Relaxed structures from a DFT study of a Ge vacancy near the interface of SiO2 on Si0.75Ge0.25(001) strained to Si

They can include metastable forms and reference structures, such as a clean host or a free molecule. Learned potentials proposed many of the starting structures, and made any amorphous part.

A periodic cell (Ge19H6O69Si113, charge -1, net moment 1 μB), relaxed in HSE06:
207
Lattice="10.8886 0 0 0 10.8886 0 0.5327 0.1803 30.2467" pbc="T T T"
O 2.834 8.186 0.168
O 8.314 2.729 0.264
Si 1.673 7.099 0.617
Si 1.289 1.277 0.734
Si 4.413 4.128 0.659
Si 3.945 9.313 0.653
Si 7.25 1.576 0.779
Si 7.469 7.387 0.81
Si 9.16 9.117 0.781
Si 9.436 3.785 0.86
Si 2.822 5.422 1.874
Si 2.824 0.024 1.991
Si 8.333 5.528 2.007
Si 0.114 8.203 1.984
Si 5.589 8.215 1.976
Si 5.682 2.769 2.073
Si 8.295 10.868 2.111
Si 0.04 2.604 2.189
Si 4.212 1.392 3.336
Si 1.49 4.069 3.329
Si 4.209 6.784 3.284
Si 7.003 4.148 3.421
Si 9.725 6.813 3.397
Si 1.475 9.549 3.372
Si 6.861 9.578 3.428
Si 9.613 1.284 3.545
Si 2.855 2.739 4.699
Si 2.874 8.175 4.685
Si 8.327 8.218 4.7
Ge 5.513 0.038 4.829
Si 8.315 2.759 4.812
Ge 0.147 5.411 4.8
Ge 5.537 5.45 4.76
Ge 0.126 10.822 4.862
Si 4.164 4.053 6.121
Ge 6.977 6.873 6.109
Ge 1.514 1.393 6.181
Ge 6.934 1.434 6.23
Si 9.65 4.064 6.222
Ge 1.551 6.836 6.173
Si 4.157 9.498 6.172
Si 9.618 9.488 6.221
Si 2.915 5.425 7.548
Si 8.255 5.449 7.536
Si 5.562 8.162 7.526
Si 11.018 2.739 7.596
Si 5.525 2.818 7.57
Si 11 8.147 7.567
Si 2.857 10.878 7.566
Si 8.287 10.883 7.588
Si 4.188 1.417 8.893
Si 9.573 1.438 8.938
Si 1.555 4.07 8.918
Si 6.63 4.418 8.921
Si 4.516 6.537 8.886
Si 9.614 6.792 8.902
Si 1.544 9.451 8.903
Si 6.919 9.493 8.918
Si 3.017 8.035 10.246
Si 3.005 2.852 10.326
Si 8.127 2.92 10.274
Ge 11.003 5.404 10.263
Si 8.161 8.02 10.283
Ge 5.527 10.906 10.262
Ge 10.991 10.851 10.304
Ge 1.582 1.406 11.638
Si 4.485 4.299 11.627
Ge 6.663 6.485 11.576
Si 9.543 9.411 11.602
Ge 6.874 1.445 11.697
Si 9.62 4.084 11.69
Ge 1.552 6.769 11.662
Si 4.19 9.522 11.664
Si 5.581 8.167 12.948
Si 8.231 10.818 12.945
Si 11.036 2.716 12.996
Si 2.977 5.415 13.039
Si 10.944 8.103 12.968
Si 5.523 2.824 13.147
Si 8.285 5.448 13.063
Si 2.866 10.889 13.092
Si 9.62 1.282 14.207
Si 1.574 4.046 14.347
Si 1.419 9.435 14.283
Si 9.634 6.795 14.444
Si 4.257 6.907 14.367
Si 6.879 9.5 14.368
Si 4.186 1.416 14.519
Si 6.996 4.119 14.494
Si 10.89 10.747 15.553
Si 8.39 2.634 15.667
Ge 11.102 5.41 15.741
Si 2.796 8.171 15.692
Ge 5.769 5.735 15.813
Si 8.262 8.206 15.763
Si 3.017 2.958 15.903
Ge 5.591 10.905 15.851
O 1.05 0.852 16.326
Si 10.089 3.625 16.92
Si 4.2 4.592 17.039
Si 9.403 9.74 17.044
Si 7.309 1.151 17.108
Si 1.808 6.562 17.082
Si 3.967 9.624 17.071
Si 0.805 2.014 17.42
O 2.315 2.614 17.407
Ge 6.928 7.176 17.474
O 3.02 5.593 17.61
O 8.369 10.89 17.621
H 3.062 10.56 17.792
O 5.009 3.966 18.312
H 9.649 4.017 18.272
O 6.806 2.013 18.406
O 1.09 7.18 18.409
O 9.998 8.95 18.359
Si 5.34 8.571 18.593
O 11.195 1.279 18.776
Si 6.313 3.403 19.064
O 7.537 4.474 19.131
Si 10.626 7.667 19.125
O 9.579 6.421 19.185
Si 7.999 6.027 19.356
O 5.932 9.859 19.452
O 4.76 7.551 19.758
Si 10.909 1.272 20.353
O 5.835 3.108 20.568
O 11.041 8.16 20.612
O 9.322 1.211 20.731
O 0.654 2.625 20.936
Si 5.631 10.423 20.938
O 4.635 0.8 21.002
O 7.744 6.318 20.954
O 0.683 10.801 20.951
O 3.25 2.987 21.225
Si 4.709 2.357 21.433
Si 4.574 7.69 21.36
Si 10.916 9.453 21.566
O 7.026 10.918 21.565
O 1.593 4.981 21.66
O 3.055 7.275 21.724
Si 8.583 0.263 21.826
Si 1.785 3.361 21.804
O 4.926 9.221 21.774
O 9.335 9.72 21.814
O 5.542 6.714 22.201
Si 7.03 6.127 22.394
Si 2.337 6.096 22.56
O 6.975 4.574 22.867
O 5.205 2.547 22.965
O 0.752 9.177 22.974
O 8.739 0.933 23.281
O 1.556 2.83 23.309
O 3.474 5.276 23.365
O 7.746 6.965 23.587
O 1.345 6.73 23.657
Si 6.194 3.508 23.81
H 1.993 3.257 24.05
Si 0.665 8.101 24.166
O 10.033 7.774 24.52
O 7.203 2.563 24.641
Si 8.088 1.213 24.72
O 5.327 4.343 24.893
Si 3.922 5.125 24.896
Si 8.592 7.237 24.937
O 7.181 10.821 25.167
O 1.387 8.688 25.466
O 2.741 4.226 25.559
O 4.068 6.572 25.578
O 9.316 1.469 25.738
O 8.735 5.842 25.761
O 7.943 8.384 25.889
O 5.433 8.84 25.974
H 2.846 10.637 26.136
Si 6.875 9.573 26.164
O 0.758 2.703 26.405
Si 4.539 7.669 26.67
Si 2.142 9.463 26.663
Si 10.15 2.251 26.872
Si 2.03 3.586 26.861
O 9.356 3.629 27.214
Si 8.972 5.209 27.233
O 3.229 8.404 27.276
O 3.12 2.648 27.589
O 5.301 4.167 27.669
O 6.914 10.203 27.661
O 1.615 4.796 27.831
O 5.39 6.847 27.785
O 1.064 9.958 27.765
O 10.183 6.041 27.942
O 5.359 1.463 28.002
O 10.333 1.189 28.086
O 7.601 5.387 28.06
Si 4.569 2.844 28.273
Si 6.022 5.462 28.35
Si 6.151 0.25 28.744
Si 0.576 5.545 28.811
Si 11.019 10.781 28.8
O 9.927 9.768 29.444
O 1.387 6.738 29.532
H 7.725 7.328 29.621
O 5.112 10.208 29.563
O 7.222 0.956 29.714
O 4.414 3.155 29.852
O 10.904 4.476 29.87
H 2.386 2.42 30.035
O 5.774 5.377 29.952
O 0.988 0.379 30.069

A periodic cell (Ge19H6O69Si113), relaxed in HSE06:
207
Lattice="10.8886 0 0 0 10.8886 0 0.5327 0.1803 30.2467" pbc="T T T"
O 2.827 8.192 0.219
O 8.327 2.715 0.325
Si 4.412 4.124 0.679
Si 1.669 7.095 0.655
Si 3.951 9.313 0.685
Si 1.298 1.282 0.765
Si 7.247 1.567 0.819
Si 9.171 9.124 0.819
Si 9.448 3.78 0.901
Si 7.492 7.385 0.851
Si 2.813 5.412 1.912
Si 2.833 0.031 2.028
Si 0.115 8.199 2.032
Si 5.595 8.202 2.003
Si 5.685 2.78 2.104
Si 8.358 5.53 2.058
Si 0.052 2.603 2.234
Si 8.287 10.856 2.16
Si 4.216 6.767 3.306
Si 4.212 1.419 3.378
Si 1.479 4.077 3.401
Si 7.002 4.164 3.449
Si 1.487 9.546 3.4
Si 9.741 6.812 3.471
Si 6.857 9.55 3.477
Si 9.605 1.292 3.576
Si 2.888 8.154 4.7
Ge 5.51 0.042 4.849
Si 2.878 2.78 4.77
Si 8.313 2.787 4.834
Ge 5.538 5.451 4.803
Si 8.302 8.175 4.772
Ge 0.141 5.41 4.916
Ge 0.127 10.822 4.869
Ge 1.501 1.412 6.176
Ge 6.939 1.452 6.227
Si 4.2 4.09 6.227
Ge 6.944 6.83 6.221
Si 4.15 9.492 6.171
Si 9.626 9.474 6.217
Si 9.561 4.084 6.327
Ge 1.631 6.823 6.255
Si 2.804 10.837 7.525
Si 8.329 10.927 7.541
Si 5.51 2.748 7.627
Si 0.135 2.765 7.591
Si 10.991 8.117 7.556
Si 5.577 8.236 7.57
Si 8.098 5.379 7.749
Si 3.043 5.483 7.73
Si 4.143 1.32 8.85
Si 9.637 1.408 8.915
Si 1.558 4.085 8.916
Si 9.609 6.769 8.892
Si 1.466 9.483 8.882
Si 6.958 9.598 8.875
Si 4.488 6.888 9.158
Si 6.589 4.06 9.27
Si 2.912 2.715 10.247
Si 8.277 8.183 10.183
Si 8.246 2.728 10.326
Ge 11.003 5.404 10.258
Si 2.887 8.217 10.293
Ge 5.528 10.913 10.262
Ge 10.988 10.859 10.283
Si 4.552 4.021 11.323
Ge 6.651 6.826 11.286
Ge 1.514 1.389 11.649
Ge 1.564 6.762 11.637
Si 9.612 9.439 11.615
Ge 6.925 1.343 11.735
Si 9.612 4.082 11.664
Si 4.132 9.624 11.688
Si 3.132 5.377 12.812
Si 8.139 5.462 12.863
Si 5.548 8.245 12.887
Si 11.026 2.748 12.995
Si 10.958 8.077 12.953
Si 8.276 10.766 12.985
Si 5.529 2.756 13.077
Si 2.813 10.93 13.117
Si 9.632 1.293 14.21
Si 1.674 4.062 14.215
Si 9.546 6.782 14.32
Si 4.293 6.868 14.254
Si 1.405 9.423 14.279
Si 6.942 4.141 14.393
Si 6.887 9.48 14.365
Si 4.165 1.416 14.502
Si 8.355 2.669 15.594
Ge 11.114 5.409 15.562
Si 2.827 8.13 15.598
Si 10.888 10.74 15.557
Si 8.246 8.168 15.745
Ge 5.762 5.742 15.767
Ge 5.575 10.894 15.813
Si 3.023 2.98 15.865
O 1.048 0.819 16.355
Si 10.095 3.647 16.792
Si 4.19 4.61 17.004
Si 1.78 6.566 16.985
Si 3.971 9.574 17.017
Si 9.373 9.737 17.011
Si 7.281 1.175 17.055
O 2.281 2.655 17.345
Si 0.78 2.031 17.391
O 2.974 5.588 17.539
Ge 6.924 7.15 17.468
O 8.345 10.911 17.546
H 3.013 10.491 17.69
H 9.684 4.163 18.111
O 6.77 2.026 18.35
O 5.016 4.018 18.278
O 1.036 7.2 18.284
O 9.942 8.959 18.339
Si 5.333 8.558 18.58
O 11.156 1.369 18.771
Si 6.302 3.413 19.038
O 7.554 4.452 19.11
Si 10.609 7.677 19.079
O 9.574 6.423 19.164
Si 8.003 6.006 19.356
O 5.914 9.858 19.418
O 4.753 7.541 19.74
Si 10.895 1.298 20.356
O 5.811 3.115 20.531
O 11.072 8.171 20.547
O 9.312 1.224 20.74
O 7.749 6.297 20.947
Si 5.625 10.423 20.913
O 0.676 10.807 20.9
O 4.633 0.802 20.968
O 0.646 2.631 20.967
O 3.241 2.985 21.229
Si 4.573 7.685 21.349
Si 4.702 2.356 21.417
Si 10.921 9.453 21.519
O 7.024 10.909 21.533
O 1.591 4.982 21.686
O 3.06 7.264 21.718
O 4.92 9.22 21.745
Si 8.58 0.245 21.816
Si 1.785 3.364 21.83
O 9.335 9.704 21.752
O 5.554 6.721 22.186
Si 7.035 6.122 22.396
Si 2.343 6.1 22.579
O 5.218 2.533 22.941
O 6.965 4.569 22.862
O 0.743 9.173 22.932
O 8.736 0.87 23.289
O 1.569 2.826 23.333
O 3.48 5.279 23.383
O 7.755 6.953 23.589
O 1.359 6.753 23.671
Si 6.197 3.492 23.803
H 1.999 3.256 24.076
Si 0.662 8.126 24.153
O 10.033 7.79 24.515
O 7.218 2.549 24.618
Si 8.095 1.198 24.726
O 5.323 4.307 24.896
Si 3.932 5.115 24.912
Si 8.598 7.24 24.942
O 7.179 10.824 25.203
O 1.377 8.748 25.443
O 2.743 4.234 25.587
O 4.104 6.561 25.59
O 9.327 1.476 25.735
O 8.751 5.851 25.778
O 7.938 8.381 25.895
O 5.429 8.847 26.015
Si 6.877 9.571 26.192
H 2.861 10.65 26.181
O 0.759 2.71 26.434
Si 4.534 7.666 26.689
Si 2.136 9.473 26.67
Si 10.147 2.253 26.882
Si 2.034 3.588 26.888
O 9.347 3.628 27.23
Si 8.972 5.212 27.249
O 3.203 8.384 27.271
O 3.125 2.647 27.614
O 5.306 4.165 27.694
O 6.926 10.194 27.696
O 5.373 6.85 27.821
O 1.059 9.954 27.783
O 1.623 4.791 27.872
O 5.368 1.457 28.031
O 10.184 6.033 27.973
O 10.323 1.186 28.098
O 7.598 5.401 28.074
Si 4.576 2.84 28.293
Si 6.019 5.467 28.372
Si 6.159 0.244 28.771
Si 0.576 5.54 28.842
Si 11.024 10.79 28.816
O 9.943 9.78 29.491
O 1.382 6.733 29.576
O 5.118 10.204 29.597
H 7.759 7.297 29.667
O 7.221 0.952 29.754
O 4.425 3.146 29.876
O 10.904 4.474 29.908
O 5.771 5.378 29.978
O 1.002 0.405 30.077
H 2.406 2.447 30.096

A periodic cell (Ge19H6O69Si113, charge -3, net moment 1 μB), relaxed in HSE06:
207
Lattice="10.8886 0 0 0 10.8886 0 0.5327 0.1803 30.2467" pbc="T T T"
O 2.804 8.219 0.171
O 8.285 2.755 0.272
Si 4.385 4.142 0.709
Si 1.653 7.133 0.665
Si 3.912 9.34 0.698
Si 1.282 1.344 0.793
Si 7.227 1.611 0.832
Si 9.14 9.158 0.838
Si 9.396 3.806 0.912
Si 7.447 7.451 0.873
Si 2.785 5.441 1.907
Si 2.803 0.06 2.021
Si 8.301 5.561 2.032
Si 0.079 8.23 2.021
Si 5.555 8.271 2.026
Si 5.659 2.804 2.117
Si 10.876 2.622 2.24
Si 8.263 10.897 2.161
Si 4.18 6.813 3.305
Si 4.176 1.44 3.373
Si 1.44 4.094 3.376
Si 9.674 6.852 3.432
Si 1.453 9.577 3.389
Si 6.979 4.188 3.457
Si 6.825 9.627 3.496
Si 9.548 1.332 3.609
Si 2.828 2.784 4.732
Si 2.848 8.196 4.678
Si 8.276 8.236 4.735
Ge 10.937 5.423 4.848
Ge 5.5 5.478 4.795
Ge 5.485 0.122 4.891
Si 8.26 2.82 4.869
Ge 0.087 10.846 4.871
Ge 1.504 6.861 6.149
Ge 1.465 1.432 6.189
Si 4.142 4.08 6.178
Ge 6.952 6.875 6.175
Si 4.125 9.525 6.16
Si 9.571 9.523 6.233
Ge 6.866 1.567 6.341
Si 9.515 4.133 6.338
Si 2.859 5.471 7.535
Si 5.509 8.197 7.522
Si 10.967 8.164 7.538
Si 2.811 10.88 7.534
Si 8.252 0.051 7.584
Si 10.948 2.767 7.594
Si 8.05 5.424 7.743
Si 5.492 2.984 7.758
Si 4.162 1.389 8.846
Si 1.523 4.065 8.889
Si 4.454 6.577 8.869
Si 9.609 6.789 8.859
Si 1.507 9.463 8.876
Si 6.912 9.515 8.891
Si 9.529 1.474 8.964
Si 6.254 4.659 9.486
Ge 10.985 5.391 10.241
Si 2.983 8.061 10.184
Si 8.275 8.122 10.228
Ge 5.527 10.913 10.241
Si 2.907 2.735 10.267
Si 8.088 2.943 10.301
Ge 10.977 10.862 10.259
Si 4.514 4.064 11.396
Ge 6.91 6.52 11.406
Ge 1.567 1.326 11.635
Ge 1.587 6.734 11.609
Si 9.623 9.425 11.6
Si 4.212 9.485 11.616
Ge 6.931 1.381 11.698
Si 9.663 4.022 11.684
Si 5.641 8.082 12.814
Si 3.096 5.34 12.86
Si 10.995 8.063 12.939
Si 11.082 2.677 12.992
Si 8.355 5.427 13.019
Si 8.28 10.766 12.951
Si 5.53 2.751 13.087
Si 2.903 10.834 13.067
Si 9.656 1.252 14.207
Si 1.684 4.013 14.256
Si 4.318 6.833 14.25
Si 1.457 9.392 14.264
Si 6.909 9.41 14.304
Si 7.008 4.092 14.406
Si 9.688 6.759 14.416
Si 4.217 1.363 14.494
Si 10.924 10.699 15.541
Si 8.392 2.617 15.621
Si 2.857 8.09 15.612
Ge 0.301 5.365 15.657
Si 8.289 8.147 15.735
Ge 5.798 5.691 15.755
Ge 5.636 10.838 15.795
Si 3.065 2.92 15.868
O 1.071 0.765 16.383
Si 10.12 3.604 16.835
Si 4.242 4.558 17.003
Si 1.856 6.513 17.035
Si 4.014 9.548 17.005
Si 9.416 9.696 17.002
Si 7.335 1.117 17.066
Si 0.818 1.996 17.391
O 2.324 2.602 17.366
Ge 6.953 7.12 17.452
O 3.063 5.552 17.599
O 8.404 10.866 17.592
H 3.084 10.467 17.72
H 9.715 4.049 18.185
O 5.064 3.955 18.287
O 10.008 8.914 18.334
O 6.831 1.969 18.384
O 1.113 7.147 18.355
Si 5.365 8.525 18.561
O 11.214 1.34 18.796
Si 6.354 3.366 19.037
O 7.59 4.423 19.145
Si 10.656 7.635 19.082
O 9.611 6.389 19.19
Si 8.028 5.99 19.343
O 5.94 9.824 19.432
O 4.767 7.527 19.747
Si 10.922 1.275 20.362
O 5.856 3.075 20.542
O 11.081 8.142 20.571
O 9.335 1.206 20.744
O 7.767 6.29 20.95
Si 5.641 10.399 20.91
O 0.691 10.785 20.927
O 4.646 0.778 20.985
O 0.664 2.6 21.009
O 3.268 2.973 21.219
Si 4.586 7.672 21.344
Si 4.729 2.337 21.411
Si 10.927 9.428 21.526
O 7.035 10.896 21.542
O 1.61 4.961 21.695
O 3.07 7.257 21.727
Si 8.592 0.234 21.815
Si 1.818 3.344 21.837
O 4.934 9.204 21.759
O 9.342 9.691 21.767
O 5.559 6.703 22.188
Si 7.047 6.119 22.388
Si 2.352 6.091 22.581
O 5.222 2.531 22.945
O 6.978 4.567 22.867
O 0.745 9.16 22.946
O 8.741 0.872 23.285
O 1.635 2.813 23.349
O 3.488 5.278 23.392
O 7.752 6.959 23.588
O 1.354 6.736 23.667
Si 6.199 3.494 23.803
H 2.039 3.27 24.091
Si 0.661 8.109 24.163
O 10.029 7.777 24.517
O 7.221 2.55 24.614
Si 8.104 1.202 24.724
O 5.326 4.309 24.894
Si 3.938 5.124 24.925
Si 8.587 7.244 24.949
O 7.187 10.83 25.2
O 1.379 8.722 25.45
O 2.741 4.259 25.597
O 4.115 6.579 25.579
O 9.342 1.492 25.715
O 8.728 5.856 25.778
O 7.938 8.398 25.891
O 5.432 8.858 26.011
Si 6.876 9.588 26.208
H 2.85 10.638 26.156
O 0.758 2.737 26.418
Si 4.541 7.676 26.696
Si 2.127 9.472 26.677
Si 10.15 2.27 26.878
Si 2.029 3.61 26.904
O 9.336 3.64 27.205
Si 8.966 5.223 27.258
O 3.205 8.39 27.264
O 3.123 2.663 27.606
O 5.297 4.182 27.685
O 6.914 10.221 27.697
O 5.383 6.857 27.81
O 1.041 9.969 27.761
O 1.605 4.809 27.877
O 10.185 6.048 27.947
O 5.356 1.472 28.013
O 10.322 1.199 28.074
O 7.591 5.404 28.073
Si 4.572 2.855 28.303
Si 6.013 5.472 28.392
Si 6.138 0.265 28.792
Si 11.034 10.819 28.826
Si 0.56 5.562 28.864
O 9.95 9.831 29.498
O 1.372 6.76 29.564
O 5.089 10.221 29.584
H 7.664 7.384 29.688
O 7.197 0.987 29.753
O 4.421 3.165 29.872
O 10.861 4.496 29.9
O 1.064 0.475 30.013
O 5.753 5.385 29.98
H 2.369 2.557 30.159
